Relaxed structures from a DFT study of the reaction O-SiH2(NHtBu)* + H → O-SiH(NHtBu)* + H2 (hydrogen abstraction by a radical; following O-H* + SiH2(NHtBu)2 → O-SiH2(NHtBu)* + tBuNH2; the grafted Si is bonded to one O of the surface) on α-cristobalite SiO2(101) with 4.9 single silanols per nm²

They can include metastable forms, forms that only their symmetry keeps from distorting, and reference structures, such as a clean host or a free molecule. Many lattices were held, and may come from another functional. Learned potentials proposed many of the starting structures, and made any amorphous part.

A slab (4 C, 27 H, 1 N, 64 O and 33 Si atoms), relaxed in r2SCAN+rVV10 with the first 40 atoms held:
129
Lattice="12.8567 0 0 -2.0524 12.6918 0 0 0 25" pbc="T T F"
H 7.08 2.814 6
H 3.353 5.987 6
H -0.375 9.16 6
H 8.755 12.333 6
H 1.73 0.184 6.474
H 10.859 3.357 6.474
H 7.132 6.53 6.474
H 3.405 9.703 6.474
O 5.86 1.102 7.332
O 2.133 4.275 7.332
O 11.262 7.448 7.332
O 7.535 10.621 7.332
Si 6.589 2.542 7.355
Si 2.862 5.715 7.355
Si -0.866 8.888 7.355
Si 8.264 12.061 7.355
Si 2.254 0.295 7.843
O 9.267 0.518 7.774
Si 11.383 3.467 7.843
O 5.539 3.691 7.774
Si 7.656 6.64 7.843
O 1.812 6.864 7.774
Si 3.929 9.813 7.843
O 10.941 10.037 7.774
O 0 2.816 7.898
O 9.129 5.989 7.898
O 5.402 9.162 7.898
O 1.675 12.335 7.898
Si 5.232 0.017 8.345
O 2.383 1.84 8.29
Si 1.505 3.19 8.345
O 11.512 5.013 8.29
Si 10.634 6.363 8.345
O 7.785 8.186 8.29
Si 6.907 9.536 8.345
O 4.058 11.358 8.29
O 7.806 2.577 8.414
O 4.078 5.75 8.414
O 0.351 8.923 8.414
O 9.481 12.096 8.414
Si 10.774 11.238 8.848
Si 9.11 1.721 8.852
O 10.409 2.679 8.866
Si 5.379 4.893 8.857
O 6.682 5.848 8.865
Si 1.65 8.065 8.855
O 2.953 9.021 8.866
O -0.772 12.186 8.869
O 5.231 0.619 9.848
O 1.529 3.846 9.813
O 10.666 7.009 9.821
O 6.943 10.177 9.822
O 10.513 10.665 10.335
O 8.949 1.151 10.357
O 5.195 4.333 10.364
O 1.456 7.501 10.357
O 0.144 2.126 11.23
O 9.203 5.332 11.213
O 5.468 8.511 11.216
Si 4.601 0.41 11.32
Si 0.874 3.574 11.256
Si 9.988 6.749 11.255
Si 6.266 9.921 11.256
O 1.746 11.693 11.36
O -0.185 4.749 11.592
O 8.962 7.949 11.589
O 5.254 11.134 11.586
O 3.612 1.637 11.665
Si 9.437 1.37 11.888
Si 5.669 4.546 11.901
Si 1.92 7.687 11.899
Si 11.036 10.832 11.855
O -0.357 10.168 11.977
O 7.143 3.934 12.147
O 3.402 7.095 12.131
O 10.911 0.774 12.152
O 9.528 2.935 12.273
O 5.788 6.114 12.283
O 2.016 9.244 12.324
O -1.654 12.385 12.268
O 5.795 0.418 12.42
Si 12.473 1.104 12.382
O 2.042 3.645 12.366
Si 8.691 4.311 12.371
O 11.143 6.757 12.389
Si 4.945 7.487 12.368
O 7.417 9.931 12.393
Si 1.141 10.6 12.391
Si -0.4 5.878 12.737
Si 8.733 9.06 12.747
Si 5.081 12.253 12.743
O 8.385 0.579 12.827
Si 3.344 2.779 12.795
O 0.879 6.865 12.828
O 10.007 10.055 12.836
O 4.627 3.771 12.863
O -0.114 1.791 13.835
O 8.928 5.021 13.823
O 5.152 8.214 13.818
O 1.172 11.216 13.871
H 0.815 1.8 14.126
O 2.944 2.133 14.215
H 9.839 4.977 14.153
O -0.756 5.156 14.155
H 6.056 8.188 14.166
O 8.389 8.321 14.157
H 4.885 10.574 14.212
O 4.883 11.54 14.192
H -0.377 4.282 14.311
H 8.705 7.415 14.265
H 3.544 1.435 14.654
H 5.214 0.058 14.835
Si 1.323 11.587 15.446
N 4.432 0.278 15.453
H 6.66 1.739 15.53
H 5.259 2.827 15.598
H 0.01 11.97 16.006
C 5.852 2.109 16.172
H 1.853 10.402 16.16
C 4.987 0.95 16.666
H 4.576 12.237 16.848
H 3.199 2.152 16.93
H 6.31 2.633 17.015
C 3.832 1.477 17.511
C 3.792 12.668 17.476
H 3.211 0.662 17.893
H 3.188 11.851 17.881
H 6.32 0.492 18.315
H 4.224 2.026 18.371

A slab (4 C, 27 H, 1 N, 64 O and 33 Si atoms), relaxed in r2SCAN+rVV10 with the first 40 atoms held:
129
Lattice="12.8567 0 0 -2.0524 12.6918 0 0 0 25" pbc="T T F"
H 7.08 2.814 6
H 3.353 5.987 6
H -0.375 9.16 6
H 8.755 12.333 6
H 1.73 0.184 6.474
H 10.859 3.357 6.474
H 7.132 6.53 6.474
H 3.405 9.703 6.474
O 5.86 1.102 7.332
O 2.133 4.275 7.332
O 11.262 7.448 7.332
O 7.535 10.621 7.332
Si 6.589 2.542 7.355
Si 2.862 5.715 7.355
Si -0.866 8.888 7.355
Si 8.264 12.061 7.355
Si 2.254 0.294 7.843
O 9.266 0.518 7.774
Si 11.383 3.467 7.843
O 5.539 3.691 7.774
Si 7.656 6.64 7.843
O 1.812 6.864 7.774
Si 3.929 9.813 7.843
O 10.942 10.037 7.774
O 0 2.816 7.898
O 9.129 5.989 7.898
O 5.402 9.162 7.898
O 1.675 12.335 7.898
Si 5.232 0.017 8.345
O 2.383 1.84 8.29
Si 1.505 3.19 8.345
O 11.512 5.013 8.29
Si 10.634 6.363 8.345
O 7.785 8.186 8.29
Si 6.907 9.536 8.345
O 4.058 11.358 8.29
O 7.806 2.577 8.414
O 4.078 5.75 8.414
O 0.351 8.923 8.414
O 9.48 12.096 8.414
Si 9.109 1.722 8.849
O 10.409 2.678 8.865
Si 5.377 4.891 8.855
O 6.68 5.848 8.866
Si 1.65 8.067 8.854
O 2.956 9.017 8.867
Si 10.777 11.238 8.853
O -0.773 12.19 8.867
O 5.275 0.639 9.832
O 1.538 3.832 9.824
O 10.668 7.009 9.821
O 6.9 10.16 9.836
O 8.935 1.152 10.348
O 10.543 10.673 10.347
O 5.183 4.309 10.351
O 1.442 7.507 10.357
O 0.104 2.134 11.219
O 9.165 5.356 11.198
O 1.752 11.656 11.228
Si 4.597 0.376 11.269
Si 0.872 3.561 11.263
Si 9.977 6.758 11.25
O 5.461 8.524 11.311
Si 6.257 9.939 11.299
O 3.573 1.59 11.577
O -0.163 4.754 11.601
O 8.971 7.972 11.583
O 5.261 11.159 11.654
Si 9.414 1.393 11.876
Si 5.651 4.508 11.891
Si 1.905 7.695 11.897
Si 11.053 10.852 11.874
O -0.332 10.22 12.035
O 10.877 0.769 12.143
O 7.132 3.913 12.135
O 3.374 7.07 12.13
O 9.54 2.963 12.236
O 5.753 6.075 12.27
O 2.024 9.248 12.33
O -1.671 12.412 12.281
O 5.741 0.405 12.415
Si 12.432 1.115 12.373
O 2.028 3.576 12.396
Si 8.674 4.32 12.351
O 11.127 6.739 12.39
Si 4.916 7.449 12.399
O 7.436 9.952 12.405
Si 1.192 10.642 12.373
Si 3.346 2.695 12.74
Si -0.405 5.879 12.743
O 8.343 0.65 12.823
O 4.611 3.702 12.836
O 0.856 6.887 12.832
Si 8.748 9.074 12.753
O 10.024 10.065 12.845
Si 5.053 12.306 12.783
O -0.183 1.825 13.825
O 8.903 5.027 13.807
O 1.358 11.368 13.808
O 5.057 8.07 13.9
O 3.009 1.933 14.141
H 9.81 4.983 14.145
H 3.299 1.011 14.209
H 0.728 1.78 14.154
O -0.743 5.151 14.162
H 8.694 7.402 14.241
H 5.956 8.216 14.226
O 8.417 8.324 14.159
O 4.919 11.646 14.234
H -0.422 4.247 14.275
H 2.01 10.913 14.442
H 3.342 9.284 14.778
H 0.65 8.958 15.166
H 1.843 7.666 15.395
N 3.088 10.044 15.412
Si 4.516 11.007 15.668
C 1.299 8.471 15.9
H 5.681 10.219 16.134
C 2.265 9.474 16.525
H 0.833 11.103 16.466
H 4.201 12.073 16.642
H 0.666 8.018 16.667
H 3.755 7.991 17.071
C 1.482 10.604 17.19
C 3.153 8.768 17.551
H 2.149 11.35 17.63
H 3.833 9.474 18.04
H 0.857 10.201 17.99
H 2.546 8.299 18.331

A slab (4 C, 27 H, 1 N, 64 O and 33 Si atoms), relaxed in r2SCAN+rVV10 with the first 40 atoms held:
129
Lattice="12.8567 0 0 -2.0524 12.6918 0 0 0 25" pbc="T T F"
H 7.08 2.814 6
H 3.353 5.987 6
H -0.375 9.16 6
H 8.755 12.333 6
H 1.73 0.184 6.474
H 10.859 3.357 6.474
H 7.132 6.53 6.474
H 3.405 9.703 6.474
O 5.86 1.102 7.332
O 2.133 4.275 7.332
O 11.262 7.448 7.332
O 7.535 10.621 7.332
Si 6.589 2.542 7.355
Si 2.862 5.715 7.355
Si -0.866 8.888 7.355
Si 8.264 12.061 7.355
Si 2.254 0.295 7.843
O 9.267 0.518 7.774
Si 11.383 3.467 7.843
O 5.539 3.691 7.774
Si 7.656 6.64 7.843
O 1.812 6.864 7.774
Si 3.929 9.813 7.843
O 10.941 10.037 7.774
O 0 2.816 7.898
O 9.129 5.989 7.898
O 5.402 9.162 7.898
O 1.675 12.335 7.898
Si 5.232 0.017 8.345
O 2.383 1.84 8.29
Si 1.505 3.19 8.345
O 11.512 5.013 8.29
Si 10.634 6.363 8.345
O 7.785 8.186 8.29
Si 6.907 9.536 8.345
O 4.058 11.358 8.29
O 7.806 2.577 8.414
O 4.078 5.75 8.414
O 0.351 8.923 8.414
O 9.481 12.096 8.414
Si 9.109 1.722 8.847
O 10.409 2.679 8.864
Si 5.378 4.891 8.854
O 6.68 5.849 8.866
Si 1.65 8.066 8.853
O 2.956 9.018 8.868
Si 10.776 11.238 8.852
O -0.773 12.188 8.867
O 5.273 0.634 9.836
O 1.539 3.833 9.823
O 10.671 7.012 9.819
O 6.899 10.158 9.837
O 8.94 1.153 10.347
O 10.532 10.67 10.344
O 5.185 4.308 10.35
O 1.445 7.496 10.351
O 0.117 2.13 11.223
O 9.167 5.36 11.195
Si 9.98 6.76 11.248
O 1.751 11.662 11.241
Si 4.6 0.378 11.277
Si 0.876 3.561 11.264
O 5.461 8.532 11.324
Si 6.263 9.942 11.303
O 3.581 1.595 11.588
O -0.163 4.751 11.603
O 8.973 7.972 11.584
O 5.274 11.168 11.66
Si 9.427 1.401 11.871
Si 5.658 4.511 11.888
Si 1.909 7.689 11.89
Si 11.055 10.844 11.866
O -0.333 10.203 12.004
O 10.886 0.77 12.141
O 7.138 3.913 12.131
O 3.378 7.063 12.125
O 9.553 2.971 12.23
Si 8.68 4.322 12.348
O 5.762 6.079 12.265
O 2.031 9.244 12.309
O -1.664 12.404 12.274
O 5.744 0.403 12.425
Si 12.443 1.108 12.374
O 2.035 3.586 12.394
O 11.129 6.739 12.388
Si 4.917 7.447 12.403
O 7.446 9.956 12.404
Si 1.185 10.628 12.366
Si 3.351 2.706 12.744
Si -0.403 5.879 12.741
O 8.351 0.666 12.82
O 4.619 3.71 12.838
O 0.86 6.886 12.827
Si 8.753 9.073 12.754
O 10.032 10.06 12.847
Si 5.067 12.317 12.783
O -0.171 1.81 13.827
O 8.905 5.028 13.804
O 1.325 11.328 13.815
O 5.053 8.055 13.911
H 9.809 4.98 14.147
H 0.741 1.768 14.155
O 3.007 1.959 14.152
O -0.742 5.157 14.163
H 8.692 7.403 14.243
H 5.954 8.225 14.221
O 8.417 8.325 14.16
O 4.961 11.651 14.242
H 3.332 1.053 14.255
H -0.407 4.261 14.289
H 1.961 10.848 14.446
H 3.596 9.432 14.818
H 1.898 7.737 15.236
H 0.672 9.016 15.294
N 3.13 10.115 15.421
Si 4.158 11.496 15.65
H 5.372 -0.001 15.906
C 1.402 8.462 15.889
C 2.425 9.403 16.522
H 0.865 7.903 16.66
H 3.943 7.868 16.72
H 5.156 11.352 16.735
H 1.031 11.045 16.794
C 3.421 8.592 17.353
C 1.72 10.44 17.39
H 4.167 9.241 17.82
H 2.438 11.111 17.876
H 2.905 8.041 18.145
H 1.15 9.946 18.179

A slab (4 C, 28 H, 1 N, 64 O and 33 Si atoms, net moment 1 μB), relaxed in r2SCAN+rVV10 with the first 40 atoms held:
130
Lattice="12.8567 0 0 -2.0524 12.6918 0 0 0 25" pbc="T T F"
H 7.08 2.814 6
H 3.353 5.987 6
H -0.375 9.16 6
H 8.755 12.333 6
H 1.73 0.184 6.474
H 10.859 3.357 6.474
H 7.132 6.53 6.474
H 3.405 9.703 6.474
O 5.86 1.102 7.332
O 2.133 4.275 7.332
O 11.262 7.448 7.332
O 7.535 10.621 7.332
Si 6.589 2.542 7.355
Si 2.862 5.715 7.355
Si -0.866 8.888 7.355
Si 8.264 12.061 7.355
Si 2.254 0.294 7.843
O 9.266 0.518 7.774
Si 11.383 3.467 7.843
O 5.539 3.691 7.774
Si 7.656 6.64 7.843
O 1.812 6.864 7.774
Si 3.929 9.813 7.843
O 10.942 10.037 7.774
O 0 2.816 7.898
O 9.129 5.989 7.898
O 5.402 9.162 7.898
O 1.675 12.335 7.898
Si 5.232 0.017 8.345
O 2.383 1.84 8.29
Si 1.505 3.19 8.345
O 11.512 5.013 8.29
Si 10.634 6.363 8.345
O 7.785 8.186 8.29
Si 6.907 9.536 8.345
O 4.058 11.358 8.29
O 7.806 2.577 8.414
O 4.078 5.75 8.414
O 0.351 8.923 8.414
O 9.48 12.096 8.414
Si 9.109 1.722 8.849
O 10.41 2.678 8.865
Si 5.378 4.892 8.855
O 6.68 5.848 8.866
Si 1.649 8.066 8.853
O 2.956 9.017 8.868
Si 10.776 11.238 8.851
O -0.773 12.188 8.867
O 5.272 0.635 9.835
O 1.54 3.833 9.823
O 10.679 7.011 9.818
O 6.901 10.15 9.842
O 1.433 7.496 10.35
O 10.526 10.671 10.341
O 8.94 1.155 10.35
O 5.187 4.315 10.354
O 0.129 2.12 11.22
O 9.18 5.348 11.186
Si 9.988 6.751 11.245
O 1.768 11.649 11.241
Si 4.607 0.372 11.279
Si 0.882 3.554 11.264
O 5.468 8.521 11.332
Si 6.273 9.929 11.312
O 3.583 1.582 11.599
O -0.163 4.737 11.608
O 8.976 7.96 11.575
O 5.287 11.155 11.677
Si 9.431 1.394 11.875
Si 5.662 4.51 11.892
Si 1.907 7.677 11.886
Si 11.059 10.839 11.861
O -0.328 10.195 11.98
O 10.893 0.766 12.134
O 7.144 3.914 12.126
O 3.376 7.044 12.097
O 9.556 2.964 12.241
Si 8.687 4.319 12.345
O 5.762 6.075 12.285
O 2.032 9.23 12.315
O -1.657 12.395 12.277
O 5.757 0.402 12.42
Si 12.45 1.101 12.372
O 2.043 3.581 12.392
O 11.134 6.732 12.386
Si 4.906 7.439 12.404
O 7.454 9.93 12.417
Si 1.187 10.615 12.356
Si 3.356 2.701 12.748
Si -0.402 5.868 12.744
O 8.363 0.654 12.828
O 4.628 3.699 12.839
O 0.864 6.871 12.829
Si 8.77 9.054 12.754
O 10.042 10.05 12.841
Si 5.074 12.311 12.792
O -0.167 1.806 13.825
O 8.911 5.038 13.796
O 1.302 11.318 13.808
O 4.992 8.052 13.913
H 9.814 4.987 14.143
H 0.743 1.763 14.156
O 3.005 1.968 14.161
O -0.746 5.149 14.166
H 8.698 7.347 14.197
O 8.482 8.289 14.16
H 3.357 1.076 14.29
H -0.415 4.251 14.292
H 5.869 8.262 14.258
O 4.94 11.654 14.255
H 1.929 10.857 14.444
H 3.603 9.444 14.84
H 1.935 7.725 15.257
H 0.686 8.983 15.303
N 3.129 10.119 15.447
Si 4.121 11.537 15.666
H 5.281 0.039 15.825
C 1.423 8.443 15.905
H 7.005 9.229 16.037
H 6.38 9.522 16.326
C 2.426 9.404 16.543
H 0.891 7.88 16.675
H 3.978 7.904 16.757
H 1.001 11.022 16.803
C 3.432 8.616 17.383
C 1.702 10.434 17.403
H 4.157 9.293 17.846
H 2.411 11.119 17.882
H 2.925 8.057 18.174
H 1.141 9.934 18.196

A slab (4 C, 26 H, 1 N, 64 O and 33 Si atoms, net moment 1 μB), relaxed in r2SCAN+rVV10 with the first 40 atoms held:
128
Lattice="12.8567 0 0 -2.0524 12.6918 0 0 0 25" pbc="T T F"
H 7.08 2.814 6
H 3.353 5.987 6
H -0.375 9.16 6
H 8.755 12.333 6
H 1.73 0.184 6.474
H 10.859 3.357 6.474
H 7.132 6.53 6.474
H 3.405 9.703 6.474
O 5.86 1.102 7.332
O 2.133 4.275 7.332
O 11.262 7.448 7.332
O 7.535 10.621 7.332
Si 6.589 2.542 7.355
Si 2.862 5.715 7.355
Si -0.866 8.888 7.355
Si 8.264 12.061 7.355
Si 2.254 0.295 7.843
O 9.267 0.518 7.774
Si 11.383 3.467 7.843
O 5.539 3.691 7.774
Si 7.656 6.64 7.843
O 1.812 6.864 7.774
Si 3.929 9.813 7.843
O 10.941 10.037 7.774
O 0 2.816 7.898
O 9.129 5.989 7.898
O 5.402 9.162 7.898
O 1.675 12.335 7.898
Si 5.232 0.017 8.345
O 2.383 1.84 8.29
Si 1.505 3.19 8.345
O 11.512 5.013 8.29
Si 10.634 6.363 8.345
O 7.785 8.186 8.29
Si 6.907 9.536 8.345
O 4.058 11.358 8.29
O 7.806 2.577 8.414
O 4.078 5.75 8.414
O 0.351 8.923 8.414
O 9.481 12.096 8.414
Si 9.097 1.717 8.856
O 10.407 2.666 8.867
Si 5.379 4.888 8.855
O 6.678 5.85 8.865
Si 1.655 8.069 8.851
O 2.953 9.028 8.866
Si 10.783 11.24 8.859
O -0.77 12.193 8.864
O 5.311 0.696 9.786
O 10.653 6.995 9.83
O 6.888 10.186 9.824
O 1.505 3.793 9.85
O 8.832 1.145 10.346
O 5.183 4.298 10.346
O 1.486 7.539 10.371
O 10.632 10.684 10.375
Si 4.574 0.533 11.186
O 1.688 11.819 11.199
O -0.015 2.225 11.332
Si 0.847 3.594 11.317
O 9.188 5.343 11.257
Si 9.976 6.76 11.274
O 5.457 8.544 11.291
Si 6.236 9.965 11.282
O 3.575 1.763 11.408
O -0.082 4.877 11.644
O 8.964 7.983 11.59
O 5.198 11.16 11.629
Si 9.335 1.338 11.875
Si 5.645 4.515 11.886
Si 1.933 7.784 11.908
Si 11.035 10.939 11.927
O 10.792 0.679 12.026
O 7.12 3.92 12.14
O 5.744 6.09 12.222
O 3.386 7.176 12.229
O 2.06 9.382 12.248
O 5.716 0.535 12.32
O 9.484 2.9 12.256
O -0.318 10.386 12.252
Si 1.232 10.745 12.302
O -1.727 12.498 12.308
Si 12.285 1.156 12.431
Si 8.67 4.289 12.386
O 11.127 6.788 12.412
Si 4.959 7.479 12.413
O 7.422 9.992 12.378
O 2.001 3.554 12.462
Si 3.354 2.704 12.718
Si 8.728 9.106 12.737
Si 4.94 12.32 12.73
O 4.596 3.74 12.848
Si -0.373 5.987 12.789
O 10.009 10.093 12.845
O 8.291 0.57 12.863
O 0.843 7.066 12.854
O 1.709 11.538 13.778
O 12.264 1.79 13.912
O 8.895 4.961 13.853
O 5.232 8.079 13.902
H 1.398 12.509 13.859
O 3.248 1.619 13.953
O 8.347 8.381 14.147
O 4.474 11.62 14.126
H 9.777 4.855 14.236
O -0.678 5.32 14.235
H 6.16 8.187 14.166
H 8.748 7.522 14.332
H 0.223 1.796 14.465
H -0.125 4.583 14.538
H 2.594 1.842 14.684
H 0.493 8.947 14.922
H 3.858 9.06 14.946
Si 3.104 11.234 14.902
H 2.214 7.105 15.044
N 3.103 9.628 15.324
C 0.748 9.238 15.946
H 2.729 12.222 15.915
C 2.45 7.411 16.067
H 0.542 10.309 16.068
H 3.494 7.158 16.272
C 2.205 8.904 16.262
H 0.081 8.701 16.625
H 1.819 6.833 16.747
C 2.533 9.304 17.702
H 3.578 9.084 17.931
H 2.365 10.373 17.86
H 1.901 8.756 18.407

A slab (4 C, 26 H, 1 N, 64 O and 33 Si atoms, net moment 1 μB), relaxed in r2SCAN+rVV10 with the first 40 atoms held:
128
Lattice="12.8567 0 0 -2.0524 12.6918 0 0 0 25" pbc="T T F"
H 7.08 2.814 6
H 3.353 5.987 6
H -0.375 9.16 6
H 8.755 12.333 6
H 1.73 0.184 6.474
H 10.859 3.357 6.474
H 7.132 6.53 6.474
H 3.405 9.703 6.474
O 5.86 1.102 7.332
O 2.133 4.275 7.332
O 11.262 7.448 7.332
O 7.535 10.621 7.332
Si 6.589 2.542 7.355
Si 2.862 5.715 7.355
Si -0.866 8.888 7.355
Si 8.264 12.061 7.355
Si 2.254 0.295 7.843
O 9.267 0.518 7.774
Si 11.383 3.467 7.843
O 5.539 3.691 7.774
Si 7.656 6.64 7.843
O 1.812 6.864 7.774
Si 3.929 9.813 7.843
O 10.941 10.037 7.774
O 0 2.816 7.898
O 9.129 5.989 7.898
O 5.402 9.162 7.898
O 1.675 12.335 7.898
Si 5.232 0.017 8.345
O 2.383 1.84 8.29
Si 1.505 3.19 8.345
O 11.512 5.013 8.29
Si 10.634 6.363 8.345
O 7.785 8.186 8.29
Si 6.907 9.536 8.345
O 4.058 11.358 8.29
O 7.806 2.577 8.414
O 4.078 5.75 8.414
O 0.351 8.923 8.414
O 9.481 12.096 8.414
Si 5.381 4.891 8.847
Si 1.654 8.065 8.849
Si 9.099 1.717 8.854
O 10.409 2.667 8.868
O 6.68 5.852 8.864
O 2.952 9.025 8.866
Si 10.786 11.24 8.86
O -0.775 12.202 8.865
O 5.207 0.717 9.791
O 1.528 3.802 9.84
O 10.658 7.003 9.825
O 6.905 10.185 9.823
O 8.852 1.147 10.348
O 5.208 4.292 10.335
O 1.48 7.465 10.338
O 10.659 10.684 10.38
Si 4.557 0.501 11.242
O 9.203 5.339 11.24
O 1.745 11.757 11.247
O 0.036 2.202 11.304
Si 0.861 3.599 11.292
Si 9.978 6.762 11.264
O 5.439 8.587 11.303
Si 6.246 9.99 11.282
O 3.52 1.681 11.613
O -0.149 4.826 11.586
O 8.961 7.975 11.586
O 5.241 11.21 11.606
Si 9.348 1.341 11.878
Si 5.679 4.557 11.862
Si 1.948 7.708 11.869
Si -1.759 10.895 11.931
O 10.815 0.687 12.04
O 7.138 3.929 12.152
O 5.821 6.135 12.159
O 3.41 7.091 12.164
O 2.069 9.285 12.185
O 5.77 0.584 12.297
O 9.509 2.905 12.254
O -0.27 10.363 12.268
O -1.72 12.461 12.34
Si 12.328 1.134 12.375
O 1.998 3.621 12.442
Si 8.689 4.293 12.378
O 11.132 6.787 12.401
Si 4.96 7.479 12.389
O 7.444 10.002 12.372
Si 1.311 10.691 12.392
Si -0.386 5.943 12.737
Si 8.74 9.105 12.73
Si 4.956 12.337 12.74
Si 3.36 2.803 12.784
O 4.593 3.846 12.816
O 0.872 6.954 12.812
O 10.041 10.065 12.838
O 8.325 0.581 12.881
O 12.472 1.875 13.824
O 8.936 4.972 13.841
O 1.774 11.334 13.808
O 5.19 8.039 13.899
O 8.362 8.384 14.143
O 4.491 11.621 14.107
H 9.85 4.944 14.161
O -0.709 5.222 14.162
H 6.112 8.173 14.168
H 3.057 1.195 14.32
O 3.274 2.13 14.252
H 8.731 7.507 14.306
H -0.244 4.398 14.35
H 12.364 1.339 14.614
Si 3.063 11.318 14.872
H -0.427 12.396 14.89
H 0.977 8.558 14.975
H 2.287 7.389 15.205
H 4.01 9.245 15.227
N 3.302 9.843 15.645
C 1.604 8.067 15.726
H 2.739 12.434 15.773
H 0.955 7.467 16.37
C 2.39 9.103 16.532
H 0.801 10.592 16.452
H 3.939 7.709 17.125
C 1.424 10.081 17.195
C 3.23 8.397 17.597
H 1.962 10.838 17.772
H 0.753 9.545 17.87
H 3.798 9.126 18.18
H 2.596 7.818 18.274

A slab (4 C, 26 H, 1 N, 64 O and 33 Si atoms, net moment 1 μB), relaxed in r2SCAN+rVV10 with the first 40 atoms held:
128
Lattice="12.8567 0 0 -2.0524 12.6918 0 0 0 25" pbc="T T F"
H 7.08 2.814 6
H 3.353 5.987 6
H -0.375 9.16 6
H 8.755 12.333 6
H 1.73 0.184 6.474
H 10.859 3.357 6.474
H 7.132 6.53 6.474
H 3.405 9.703 6.474
O 5.86 1.102 7.332
O 2.133 4.275 7.332
O 11.262 7.448 7.332
O 7.535 10.621 7.332
Si 6.589 2.542 7.355
Si 2.862 5.715 7.355
Si -0.866 8.888 7.355
Si 8.264 12.061 7.355
Si 2.254 0.295 7.843
O 9.267 0.518 7.774
Si 11.383 3.467 7.843
O 5.539 3.691 7.774
Si 7.656 6.64 7.843
O 1.812 6.864 7.774
Si 3.929 9.813 7.843
O 10.941 10.037 7.774
O 0 2.816 7.898
O 9.129 5.989 7.898
O 5.402 9.162 7.898
O 1.675 12.335 7.898
Si 5.232 0.017 8.345
O 2.383 1.84 8.29
Si 1.505 3.19 8.345
O 11.512 5.013 8.29
Si 10.634 6.363 8.345
O 7.785 8.186 8.29
Si 6.907 9.536 8.345
O 4.058 11.358 8.29
O 7.806 2.577 8.414
O 4.078 5.75 8.414
O 0.351 8.923 8.414
O 9.481 12.096 8.414
Si 9.097 1.717 8.856
O 10.407 2.666 8.866
Si 5.379 4.888 8.855
O 6.678 5.85 8.865
Si 1.655 8.069 8.852
O 2.954 9.028 8.867
Si 10.783 11.24 8.859
O -0.77 12.193 8.864
O 5.31 0.695 9.787
O 1.508 3.796 9.849
O 10.653 6.996 9.829
O 6.888 10.187 9.824
O 8.831 1.146 10.345
O 5.185 4.297 10.345
O 1.486 7.54 10.372
O 10.633 10.678 10.373
Si 4.572 0.537 11.187
O 1.685 11.823 11.203
O -0.02 2.23 11.321
Si 0.845 3.597 11.312
O 9.184 5.347 11.255
Si 9.974 6.763 11.273
O 5.451 8.55 11.291
Si 6.234 9.969 11.281
O 3.575 1.769 11.405
O -0.083 4.883 11.636
O 8.963 7.987 11.587
O 5.199 11.167 11.626
Si 9.335 1.341 11.874
Si 5.643 4.518 11.885
Si 1.931 7.786 11.909
Si 11.035 10.94 11.924
O 10.791 0.682 12.025
O 7.118 3.924 12.145
O 5.744 6.094 12.215
O 3.384 7.178 12.232
O 2.058 9.383 12.248
O 5.714 0.54 12.32
O 9.482 2.904 12.252
O -0.32 10.387 12.254
Si 1.23 10.747 12.304
O -1.727 12.502 12.292
Si 12.286 1.159 12.422
Si 8.669 4.292 12.385
O 11.124 6.791 12.41
Si 4.958 7.482 12.412
O 7.419 9.994 12.379
O 1.994 3.554 12.462
Si 3.351 2.708 12.717
Si 8.727 9.11 12.736
Si 4.939 12.325 12.729
O 4.589 3.749 12.845
Si -0.376 5.988 12.784
O 10.007 10.098 12.844
O 8.29 0.576 12.864
O 0.841 7.067 12.855
O 1.709 11.539 13.781
O 12.273 1.794 13.902
O 8.899 4.964 13.851
O 5.235 8.078 13.902
H 1.395 12.508 13.865
O 3.25 1.626 13.953
O 8.347 8.381 14.144
O 4.475 11.622 14.123
H 9.785 4.86 14.228
O -0.684 5.313 14.225
H 6.164 8.185 14.163
H 8.748 7.522 14.327
H 0.234 1.79 14.455
H -0.13 4.578 14.528
H 2.577 1.833 14.673
H 0.505 8.93 14.933
H 3.868 9.064 14.94
Si 3.107 11.235 14.902
H 2.236 7.1 15.049
N 3.112 9.629 15.321
H 2.733 12.221 15.918
C 0.763 9.226 15.954
C 2.475 7.408 16.07
H 0.552 10.295 16.073
H 3.522 7.161 16.271
C 2.224 8.901 16.264
H 0.102 8.687 16.638
H 1.851 6.829 16.754
C 2.557 9.305 17.702
H 3.605 9.089 17.926
H 2.386 10.374 17.858
H 1.931 8.757 18.412
